Relaxed point defects in ZrO2 (P42/nmc)

Each is one defect in a periodic cell, named by the atoms that it adds and removes. Nearby atoms may have rearranged, and its site needn't be the most stable one. Unless it was free, the lattice is the bulk crystal's, which may come from another functional.

One Zr vacancy (O40Zr19, charge -4), loosely relaxed in r2SCAN:
59
Lattice="3.6015 7.2029 -5.2281 3.6015 7.2029 5.2281 7.2029 -3.6015 -5.2281" pbc="T T T"
O 9.884 2.493 -8.169
O 8.207 4.545 -7.547
Zr 6.392 4.506 -6.492
Zr 10.021 4.552 -6.528
O 6.452 2.669 -5.597
O 9.761 2.736 -5.599
O 9.83 6.35 -5.559
O 6.349 6.345 -5.476
O 13.551 9.803 -5.527
O 8.095 8.161 -5.037
O 8.176 0.86 -4.879
O 4.68 4.468 -4.915
O 8.033 4.541 -4.88
O 11.503 8.124 -4.903
Zr 8.134 -1.003 -3.922
Zr 4.4 2.67 -3.92
Zr 8.105 2.699 -3.924
Zr 4.522 6.305 -3.896
Zr 11.707 6.282 -3.949
Zr 8.074 6.4 -3.921
Zr 8.087 9.903 -3.896
Zr 11.706 9.904 -3.922
O 6.266 2.628 -2.964
O 9.943 2.777 -2.967
O 6.336 -0.721 -2.926
O 6.304 6.112 -2.926
O 9.873 6.12 -2.928
O 6.303 10.094 -2.928
O 9.927 10.11 -2.939
O 2.642 2.694 -2.803
O 4.357 8.075 -2.546
O 8.255 8.131 -2.548
O 4.459 0.948 -2.363
O 4.457 4.421 -2.283
O 11.606 8.059 -2.317
O 8.153 11.786 -2.28
O 8.139 1.049 -2.246
O 8.071 4.36 -2.249
Zr 6.304 0.986 -1.353
Zr 9.91 4.413 -1.353
Zr 2.701 0.898 -1.306
Zr 2.617 4.5 -1.26
Zr 6.257 4.616 -1.312
Zr 9.793 8.057 -1.297
Zr 6.353 11.589 -1.315
O 6.258 2.799 -0.298
O 9.983 6.254 -0.333
O 2.658 2.656 -0.249
O 6.332 6.157 -0.069
O 6.277 10.048 -0.069
O 0.91 0.84 0.19
O 4.323 4.535 0.313
O 8.306 4.479 0.321
O 4.313 8.101 0.313
O 8.297 8.104 0.314
Zr 4.603 6.331 1.307
Zr 8.102 6.32 1.278
O 6.365 6.308 2.424
O 4.549 8.056 2.861
